Relaxed surfaces of YRhSn (P-62m)

Miller indices refer to the conventional cell with roughly a = 7.6 Å, c = 3.8 Å. A slab's termination, or an adsorbate's site, needn't be the most stable one. Unless it was free, the lattice is the bulk crystal's, which may come from another functional.

A (10-10) slab (6 Rh, 6 Sn and 6 Y atoms), relaxed in RPBE:
18
Lattice="3.8616 0 0 0 7.6577 0 0 0 27.3037" pbc="T T F"
Y 0 5.985 7.881
Sn 1.931 1.041 8.305
Rh 1.931 3.916 8.36
Rh 0 0.013 10.319
Y 0 3.078 10.305
Sn 1.931 5.697 10.428
Sn 1.931 0.982 12.044
Rh 1.931 3.82 12.545
Y 0 6.098 13.077
Y 0 2.269 14.227
Rh 1.931 7.649 14.759
Sn 1.931 4.811 15.26
Sn 1.931 1.868 16.875
Rh 0 3.842 16.985
Y 0 6.907 16.999
Rh 1.931 0.087 18.944
Sn 1.931 4.87 18.998
Y 0 2.156 19.423

A (10-10) slab with O added as an adsorbate (1 O, 12 Rh, 12 Sn and 12 Y atoms), relaxed in RPBE with the first 24 atoms held:
37
Lattice="-7.7232 0 0 -3.8616 -7.6577 0 0 0 27.3037" pbc="T T F"
Y -7.723 -1.672 6.631
Y -3.862 -1.672 6.631
Sn -9.654 -6.617 7.055
Sn -5.792 -6.617 7.055
Rh -5.792 -3.742 7.11
Rh -1.931 -3.742 7.11
Rh -7.723 -7.645 9.069
Rh -3.862 -7.645 9.069
Y -7.723 -4.579 9.055
Y -3.862 -4.579 9.055
Sn -5.792 -1.961 9.178
Sn -1.931 -1.961 9.178
Sn -9.654 -6.675 10.794
Sn -5.792 -6.675 10.794
Rh -9.654 -3.838 11.295
Rh -5.792 -3.838 11.295
Y -7.723 -1.56 11.827
Y -3.862 -1.56 11.827
Y -7.723 -5.389 12.977
Y -3.862 -5.389 12.977
Rh -5.792 -0.009 13.509
Rh -1.931 -0.009 13.509
Sn -5.792 -2.846 14.01
Sn -1.931 -2.846 14.01
Sn -5.792 -5.795 15.608
Sn -9.654 -5.782 15.697
Y -7.734 -0.717 15.718
Y -3.851 -0.717 15.718
Rh -7.72 -3.803 15.783
Rh -3.865 -3.803 15.783
Sn -5.792 -2.744 17.554
Rh -1.931 -0.024 17.613
Rh -9.654 -7.642 17.672
Sn -1.931 -2.829 17.741
Y -7.58 -5.484 18.281
Y -4.004 -5.484 18.281
O -5.792 -4.499 19.024

A (10-10) slab with O added as an adsorbate (1 O, 12 Rh, 12 Sn and 12 Y atoms), relaxed in RPBE with the first 24 atoms held:
37
Lattice="-7.7232 0 0 -3.8616 -7.6577 0 0 0 27.3037" pbc="T T F"
Y -7.723 -1.672 6.631
Y -3.862 -1.672 6.631
Sn -9.654 -6.617 7.055
Sn -5.792 -6.617 7.055
Rh -5.792 -3.742 7.11
Rh -1.931 -3.742 7.11
Rh -7.723 -7.645 9.069
Rh -3.862 -7.645 9.069
Y -7.723 -4.579 9.055
Y -3.862 -4.579 9.055
Sn -5.792 -1.961 9.178
Sn -1.931 -1.961 9.178
Sn -9.654 -6.675 10.794
Sn -5.792 -6.675 10.794
Rh -9.654 -3.838 11.295
Rh -5.792 -3.838 11.295
Y -7.723 -1.56 11.827
Y -3.862 -1.56 11.827
Y -7.723 -5.389 12.977
Y -3.862 -5.389 12.977
Rh -5.792 -0.009 13.509
Rh -1.931 -0.009 13.509
Sn -5.792 -2.846 14.01
Sn -1.931 -2.846 14.01
Sn -5.792 -5.875 15.621
Sn -9.654 -5.769 15.671
Y -7.717 -0.732 15.739
Y -3.868 -0.732 15.739
Rh -7.643 -3.856 15.755
Rh -3.942 -3.856 15.755
Sn -1.931 -2.774 17.565
Rh -9.654 -7.532 17.729
Sn -5.792 -2.669 17.652
Rh -1.931 -0.078 17.781
Y -7.665 -5.431 18.318
Y -3.92 -5.431 18.318
O -5.792 -6.039 19.108
